Relaxed point defects in Al2Ti5N3 (R-3m)

Each is one defect in a periodic cell, named by the atoms that it adds and removes. Nearby atoms may have rearranged, and its site needn't be the most stable one. Unless it was free, the lattice is the bulk crystal's, which may come from another functional.

Ca in place of one Al atom (Al17CaN27Ti45), relaxed in r2SCAN:
90
Lattice="-2.9799 3.4409 16.0449 -7.4498 -4.3011 16.0449 -1.49 -0.8602 32.0897" pbc="T T T"
Ti -2.963 -1.711 6.862
Ti -1.52 0.879 6.938
N -1.491 -0.861 8.071
Al -2.985 -1.723 11.433
Al -1.489 0.864 11.436
Ti -4.469 -2.58 13.645
Ti -2.977 0.002 13.644
N -5.956 -3.438 14.783
N -4.468 -0.857 14.78
N -1.484 -0.857 14.78
N -2.976 1.721 14.783
Ti -2.977 -1.719 16.019
N -4.465 -2.578 17.255
N -2.977 -0.002 17.255
Ti -5.922 -3.419 18.359
Ti -4.459 -0.863 18.401
Ti -1.494 -0.863 18.402
Ti -2.976 1.681 18.36
Ca -7.447 -4.3 20.665
Al -5.903 -1.683 20.664
Al -2.977 -1.719 20.665
Al -4.469 0.798 20.664
Ti -7.448 -0.876 22.907
Ti -4.459 -0.865 22.943
Ti -1.499 -0.866 22.943
Ti -5.927 -3.422 22.984
Ti -2.979 1.685 22.983
N -7.448 -2.576 24.115
N -4.464 -2.578 24.114
N -5.96 0.003 24.079
N -2.978 -0.003 24.114
Ti -7.446 -4.299 25.269
Ti -5.96 -1.708 25.262
Ti -2.977 -1.719 25.274
Ti -4.477 0.86 25.262
Al -5.955 -3.438 27.481
Al -7.446 -0.851 27.479
Al -4.471 -0.858 27.486
Al -1.484 -0.857 27.486
Al -2.976 1.719 27.481
Ti -7.445 -4.298 29.69
Ti -8.936 -1.719 29.686
Ti -5.957 -1.721 29.69
Ti -2.977 -1.719 29.686
Ti -4.466 0.862 29.689
N -7.443 -2.581 30.834
N -4.47 -2.581 30.834
N -5.956 0 30.825
N -2.978 0.003 30.828
Ti -8.928 -3.438 32.066
Ti -5.957 -3.439 32.092
Ti -7.443 -0.867 32.066
Ti -4.47 -0.866 32.066
N -7.441 -4.296 33.325
N -8.934 -1.721 33.302
N -5.957 -1.725 33.325
N -2.98 -1.72 33.302
N -4.47 0.863 33.3
Ti -5.957 0.011 34.446
Ti -3.012 0.023 34.405
Ti -7.462 -2.57 34.484
Ti -4.45 -2.569 34.484
Al -8.933 -3.504 36.71
Al -5.956 -3.439 36.713
Al -7.389 -0.83 36.709
Al -4.523 -0.829 36.709
Ti -7.463 -2.572 38.952
Ti -5.958 0.012 38.988
N -7.445 -4.299 40.123
N -5.958 -1.722 40.124
N -8.935 -1.722 40.16
N -4.471 0.863 40.158
Ti -8.925 -3.442 41.307
Ti -5.957 -3.439 41.281
Ti -7.439 -0.867 41.307
Ti -4.474 -0.867 41.307
Al -7.44 -2.582 43.524
Al -5.958 -0.002 43.531
Ti -8.936 -3.439 45.731
Ti -7.449 -0.858 45.735
N -8.937 -1.715 46.879
Ti -8.936 -5.159 48.103
Ti -10.422 -2.572 48.111
Ti -7.452 -2.572 48.111
Ti -5.965 0.003 48.111
N -8.937 -3.436 49.347
N -7.453 -0.855 49.37
Ti -8.936 -1.737 50.529
Al -10.481 -2.543 52.755
Ti -10.423 -2.568 57.352

Ca in place of one Ti atom (Al18CaN27Ti44), relaxed in r2SCAN:
90
Lattice="-2.9799 3.4409 16.0449 -7.4498 -4.3011 16.0449 -1.49 -0.8602 32.0897" pbc="T T T"
Ca 0 0 0
Ti -2.979 -1.72 6.862
Ti -1.491 0.86 6.859
N -1.489 -0.86 8.022
Al -2.98 -1.721 11.39
Al -1.486 0.855 11.419
Ti -4.445 -2.566 13.622
Ti -2.98 -0.029 13.623
N -5.884 -3.397 14.715
N -2.98 1.633 14.715
N -4.47 -0.86 14.79
N -1.489 -0.86 14.79
Ti -5.947 -1.699 16.044
Ti -2.98 -1.72 16.038
Ti -4.483 0.839 16.045
Ti -1.478 0.839 16.045
N -4.463 -2.577 17.29
N -2.981 -0.009 17.29
Ti -5.952 -3.436 18.445
Ti -4.466 -0.863 18.447
Ti -1.494 -0.862 18.447
Ti -2.98 1.71 18.446
Al -7.45 -4.301 20.669
Al -5.956 -1.716 20.672
Al -2.98 -1.72 20.667
Al -4.472 0.854 20.671
Ti -5.962 -3.442 22.905
Ti -7.452 -0.864 22.907
Ti -4.471 -0.861 22.904
Ti -1.491 -0.861 22.903
Ti -2.981 1.72 22.904
N -7.45 -2.582 24.069
N -4.47 -2.581 24.067
N -5.96 0 24.067
N -2.979 -0.001 24.065
Ti -7.449 -4.301 25.232
Ti -5.959 -1.72 25.23
Ti -2.978 -1.719 25.229
Ti -4.466 0.86 25.228
Al -5.96 -3.441 27.468
Al -7.443 -0.861 27.463
Al -4.476 -0.861 27.463
Al -1.49 -0.86 27.466
Al -2.982 1.727 27.464
Ti -7.446 -4.299 29.688
Ti -8.931 -1.726 29.689
Ti -5.959 -1.725 29.687
Ti -2.988 -1.725 29.689
Ti -4.495 0.875 29.668
N -7.442 -2.584 30.845
N -4.476 -2.584 30.845
N -5.959 0 30.835
N -3.055 0.044 30.76
Ti -5.96 -3.441 32.097
Ti -7.425 -0.86 32.089
Ti -4.495 -0.861 32.09
Ti -2.992 1.742 32.09
N -7.45 -4.301 33.345
N -5.96 -1.721 33.344
N -4.478 0.864 33.335
N -8.864 -1.764 33.419
N -3.056 -1.764 33.42
Ti -7.425 -2.595 34.512
Ti -4.495 -2.595 34.513
Ti -5.96 0.004 34.492
Ti -2.988 0.005 34.491
Al -8.937 -3.447 36.716
Al -5.96 -3.441 36.745
Al -7.444 -0.859 36.717
Al -4.477 -0.859 36.716
Ti -5.961 0 38.949
Ti -7.454 -2.581 38.952
N -7.451 -4.302 40.112
N -8.941 -1.72 40.114
N -5.96 -1.72 40.112
N -4.47 0.861 40.11
Ti -8.939 -3.441 41.276
Ti -5.961 -3.441 41.272
Ti -7.449 -0.859 41.275
Ti -4.468 -0.857 41.272
Al -7.447 -2.574 43.508
Al -5.964 -0.005 43.508
Ti -8.94 -3.431 45.734
Ti -7.453 -0.858 45.732
N -8.939 -1.712 46.89
N -7.45 -0.861 49.389
N -8.94 -3.354 49.464
Ti -8.94 -1.692 50.557
Al -10.434 -2.575 52.761
Ti -10.429 -2.58 57.321

Ca in place of one N atom (Al18CaN26Ti45), relaxed in r2SCAN:
90
Lattice="-2.9799 3.4409 16.0449 -7.4498 -4.3011 16.0449 -1.49 -0.8602 32.0897" pbc="T T T"
Ti -2.98 -1.72 6.855
Ti -1.488 0.857 6.874
N -1.49 -0.86 8.025
Al -2.975 -1.718 11.41
Al -1.468 0.865 11.405
Ti -2.954 0.007 13.612
Ti -4.431 -2.558 13.656
N -2.967 1.75 14.733
N -5.923 -3.42 14.756
N -4.426 -0.843 14.78
N -1.45 -0.837 14.772
Ti -7.412 -4.279 16.029
Ti -5.922 -1.701 16.009
Ti -4.442 0.875 16.024
Ti -2.912 -1.681 16.068
N -4.46 -2.575 17.251
N -2.878 0 17.317
Ti -5.941 -3.43 18.448
Ti -2.953 1.719 18.399
Ti -4.519 -0.924 18.483
Ti -2.065 -1.192 18.963
Al -7.468 -4.312 20.663
Al -6.041 -1.738 20.738
Al -4.419 0.817 20.657
Al -3.362 -1.941 20.884
Ti -1.518 -0.877 22.849
Ti -5.958 -3.44 22.917
Ti -7.468 -0.859 22.923
Ti -2.982 1.724 22.918
Ti -4.508 -0.853 22.974
N -7.454 -2.58 24.079
N -4.478 -2.585 24.103
N -5.978 0.008 24.092
N -2.982 -0.002 24.07
Ti -7.447 -4.299 25.238
Ti -2.973 -1.717 25.24
Ti -4.471 0.871 25.239
Ti -5.966 -1.723 25.252
Al -1.476 -0.852 27.44
Al -2.965 1.737 27.45
Al -5.948 -3.434 27.46
Al -4.449 -0.851 27.451
Al -7.433 -0.84 27.453
Ti -8.912 -1.685 29.629
Ti -7.415 -4.281 29.669
Ti -5.921 -1.696 29.656
Ti -2.947 -1.701 29.653
Ti -4.451 0.879 29.657
N -4.431 -2.558 30.812
N -7.407 -2.538 30.791
N -5.923 0.029 30.825
N -2.948 -0.004 30.778
Ti -8.964 -3.312 31.865
Ti -5.872 -3.39 31.998
Ti -7.414 -0.837 32.053
Ti -4.443 -0.843 32.069
N -8.903 -1.729 33.288
N -5.895 -1.691 33.26
N -2.946 -1.701 33.311
N -4.419 0.948 33.362
Ti -2.968 0.024 34.444
Ti -4.445 -2.567 34.452
Ti -7.36 -2.287 34.515
Ti -6.04 -0.011 34.527
Al -8.914 -3.39 36.738
Al -5.937 -3.428 36.703
Al -4.482 -0.795 36.702
Al -7.506 -0.922 36.783
Ti -7.457 -2.597 38.968
Ti -5.973 -0.037 39.018
N -7.471 -4.313 40.109
N -8.941 -1.724 40.124
N -5.962 -1.74 40.137
N -4.473 0.859 40.114
Ti -8.943 -3.447 41.273
Ti -5.964 -3.443 41.276
Ti -7.455 -0.864 41.297
Ti -4.461 -0.866 41.284
Al -7.424 -2.577 43.498
Al -5.941 0.013 43.496
Ti -8.895 -3.434 45.674
Ti -7.409 -0.839 45.701
N -8.882 -1.705 46.836
Ti -10.331 -2.666 47.91
N -8.929 -3.405 49.333
N -7.392 -0.819 49.304
Ca -10.942 -1.157 49.964
Ti -8.641 -1.789 50.56
Al -10.373 -2.583 52.783
Ti -10.437 -2.581 57.318
